Relaxed structures: I4/mmm In(110) on Cmcm V2B3(010)

4 cells of In(110) on 5 of V2B3(010), with [1-1-1] along [10-2]; the film is strained by +1.3% and +0.2% in the plane and −1.3% along its normal. The learned potential PET-MAD placed the film on the substrate, for up to three pairs of terminations. DFT then relaxed up to 6 Å on each side of the interface, with the rest of the substrate held and the rest of the film rigid, and the same atoms of each slab alone.

The interface (B60In20V40), relaxed in r2SCAN+rVV10:
120
Lattice="-5.9362 3.0202 0 -2.9681 -6.0405 0 0 0 40.96" pbc="T T F"
V -5.193 -4.532 6.568
V -8.161 -1.512 6.568
V -5.193 -1.512 6.568
V -2.225 -1.512 6.568
V -5.193 1.508 6.568
B -6.676 -3.026 7.079
B -3.707 -3.026 7.079
B -6.676 -0.005 7.079
B -3.707 -0.006 7.079
B -0.739 -0.006 7.079
B -8.162 -3.021 8.048
B -5.193 -3.021 8.048
B -2.225 -3.021 8.048
B -5.193 -0.001 8.048
B -2.225 -0.001 8.048
V -3.71 -4.53 8.954
V -6.678 -1.509 8.954
V -3.71 -1.509 8.954
V -0.742 -1.509 8.954
V -3.71 1.511 8.954
B -8.162 -3.021 9.78
B -5.194 -3.021 9.78
B -2.226 -3.021 9.78
B -5.194 -0.001 9.78
B -2.226 -0.001 9.78
B -6.678 -3.02 10.638
B -3.71 -3.02 10.638
B -6.678 0 10.638
B -3.71 0 10.638
B -0.742 0 10.638
V -5.194 -4.53 11.499
V -2.226 -4.53 11.499
V -5.194 -1.51 11.499
V -2.226 -1.51 11.499
V -5.194 1.51 11.499
B -6.678 -3.02 12.362
B -3.71 -3.02 12.362
B -6.678 0 12.362
B -3.71 0 12.362
B -0.742 0 12.362
B -8.162 -3.02 13.303
B -5.194 -3.02 13.303
B -2.226 -3.02 13.303
B -5.194 0 13.303
B -2.226 0 13.303
V -3.71 -4.53 13.965
V -6.678 -1.51 13.965
V -3.71 -1.51 13.965
V -0.742 -1.51 13.965
V -3.71 1.51 13.965
V -8.162 -3.02 15.609
V -5.194 -3.02 15.609
V -2.226 -3.02 15.609
V -5.194 0 15.609
V -2.226 0 15.609
B -3.71 -4.53 16.272
B -6.678 -1.51 16.272
B -3.71 -1.51 16.272
B -0.742 -1.51 16.272
B -3.71 1.51 16.272
B -5.194 -4.53 17.212
B -2.226 -4.53 17.212
B -5.194 -1.51 17.212
B -2.226 -1.51 17.212
B -5.194 1.51 17.212
V -6.678 -3.02 18.075
V -3.71 -3.02 18.075
V -6.678 0 18.075
V -3.71 0 18.075
V -0.742 0 18.075
B -5.195 -4.53 18.937
B -2.227 -4.531 18.936
B -5.194 -1.509 18.936
B -2.225 -1.51 18.937
B -5.194 1.51 18.937
B -3.711 -4.53 19.802
B -6.678 -1.51 19.802
B -3.71 -1.51 19.802
B -6.677 1.51 19.805
B -3.711 1.51 19.805
V -8.163 -3.02 20.656
V -5.195 -3.02 20.655
V -2.226 -3.021 20.655
V -5.194 -0.001 20.656
V -2.226 0 20.655
B -3.712 -4.529 21.543
B -6.679 -1.51 21.541
B -3.71 -1.512 21.543
B -6.675 1.509 21.547
B -3.714 1.511 21.547
B -5.196 -4.528 22.431
B -2.228 -4.532 22.431
B -5.193 -1.508 22.431
B -2.225 -1.513 22.431
B -5.195 1.51 22.461
V -6.675 -3.015 23.113
V -3.711 -3.021 23.121
V -6.683 -0.006 23.113
V -3.704 -0.003 23.111
V -0.749 0.003 23.111
In -5.223 -4.527 25.132
In -8.169 -1.539 25.126
In -5.19 -1.482 25.127
In -2.2 -1.515 25.133
In -5.195 1.51 25.163
In -3.718 -3.022 27.58
In -6.69 -1.518 27.815
In -2.236 -0.003 27.804
In -2.98 -5.292 29.86
In -5.948 -3.782 29.86
In -1.496 -2.272 29.86
In -4.464 -0.762 29.86
In -3.721 -3.032 32.165
In -6.689 -1.522 32.165
In -2.237 -0.012 32.165
In -5.205 1.498 32.165
In -2.979 -5.293 34.471
In -5.947 -3.783 34.471
In -1.495 -2.273 34.471
In -4.463 -0.763 34.471

The strained slab of I4/mmm In(110) alone (In20), relaxed in r2SCAN+rVV10:
20
Lattice="-5.9362 3.0202 0 -2.9681 -6.0405 0 0 0 22.4" pbc="T T F"
In -3.015 -5.291 6.455
In -5.983 -3.782 6.456
In -1.534 -2.268 6.455
In -4.502 -0.758 6.455
In -3.752 -3.025 8.81
In -6.72 -1.515 8.809
In -2.272 -0.003 8.81
In -5.24 1.508 8.81
In -2.998 -5.288 11.205
In -5.966 -3.778 11.205
In -1.514 -2.268 11.205
In -4.482 -0.758 11.205
In -3.739 -3.029 13.511
In -6.707 -1.519 13.511
In -2.255 -0.008 13.511
In -5.223 1.502 13.511
In -2.996 -5.29 15.817
In -5.965 -3.78 15.817
In -1.512 -2.269 15.817
In -4.48 -0.759 15.817
